Relaxed structures: LuSe2

A uniaxial stress strained LuSe2 along [100]. Positive strain is tensile. The atoms and the rest of the lattice relaxed, so that the only stress is the imposed one.

LuSe2 (Pmmn), relaxed in PBEsol (GPAW):
{"group": "Pmmn", "origin": 2, "cell": {"a": 3.963, "b": 3.963, "c": 8.079}, "sites": [["Lu", "2a", 0.25, 0.25, 0.2275], ["Se", "2a", 0.25, 0.25, 0.8714], ["Se", "2b", 0.25, 0.75, 0.4998]]}

LuSe2 (Pmmn), relaxed in r2SCAN (VASP):
{"group": "Pmmn", "origin": 2, "cell": {"a": 4.015, "b": 4.016, "c": 8.167}, "sites": [["Lu", "2a", 0.25, 0.25, 0.2732], ["Se", "2a", 0.25, 0.25, 0.629], ["Se", "2b", 0.25, 0.75, 0.9999]]}

LuSe2 (Pmmn), -1.5% uniaxial strain along [100], relaxed in PBEsol (GPAW):
{"group": "Pma2", "cell": {"a": 7.803, "b": 3.996, "c": 8.097}, "sites": [["Lu", "2a", 0, 0, 0.9968], ["Lu", "2c", 0.25, 0.4986, 0.4519], ["Se", "2a", 0, 0, 0.3528], ["Se", "2b", 0, 0.5, 0.7251], ["Se", "2c", 0.25, 0.4997, 0.096], ["Se", "2c", 0.25, 0.9965, 0.7237]]}

LuSe2 (Pmmn), +1.5% uniaxial strain along [100], relaxed in PBEsol (GPAW) (doubtful: the cells may differ in a second way, such as a distortion that only some of them made, so their differences needn't come from the stated change):
{"group": "Pma2", "cell": {"a": 8.041, "b": 3.946, "c": 8.052}, "sites": [["Lu", "2a", 0, 0, 0.9969], ["Lu", "2c", 0.25, 0.4721, 0.4515], ["Se", "2a", 0, 0, 0.3529], ["Se", "2b", 0, 0.5, 0.7254], ["Se", "2c", 0.25, 0.4939, 0.0959], ["Se", "2c", 0.25, 0.9388, 0.7238]]}

LuSe2 (Pmmn), +3% uniaxial strain along [100], relaxed in PBEsol (GPAW) (doubtful: the cells may differ in a second way, such as a distortion that only some of them made, so their differences needn't come from the stated change):
{"group": "Pma2", "cell": {"a": 8.16, "b": 3.915, "c": 8.041}, "sites": [["Lu", "2a", 0, 0, 0.9973], ["Lu", "2c", 0.25, 0.4691, 0.451], ["Se", "2a", 0, 0, 0.353], ["Se", "2b", 0, 0.5, 0.7252], ["Se", "2c", 0.25, 0.4931, 0.0958], ["Se", "2c", 0.25, 0.9347, 0.724]]}

LuSe2 (Pmmn), +3% uniaxial strain along [100], relaxed in r2SCAN (VASP) (doubtful: the cells may differ in a second way, such as a distortion that only some of them made, so their differences needn't come from the stated change):
{"group": "Pma2", "cell": {"a": 8.408, "b": 3.957, "c": 8.112}, "sites": [["Lu", "2a", 0, 0, 0.9991], ["Lu", "2c", 0.25, 0.454, 0.4485], ["Se", "2a", 0, 0, 0.3533], ["Se", "2b", 0, 0.5, 0.7278], ["Se", "2c", 0.25, 0.488, 0.0957], ["Se", "2c", 0.25, 0.9094, 0.7219]]}

LuSe2 (Pmmn), +3% uniaxial strain along [100], other dimensions held, relaxed in PBEsol (GPAW) (doubtful: the cells may differ in a second way, such as a distortion that only some of them made, so their differences needn't come from the stated change):
{"group": "Pma2", "cell": {"a": 8.16, "b": 3.965, "c": 8.079}, "sites": [["Lu", "2a", 0, 0, 0.9974], ["Lu", "2c", 0.25, 0.4669, 0.4509], ["Se", "2a", 0, 0, 0.3529], ["Se", "2b", 0, 0.5, 0.7258], ["Se", "2c", 0.25, 0.4923, 0.0959], ["Se", "2c", 0.25, 0.9308, 0.7234]]}
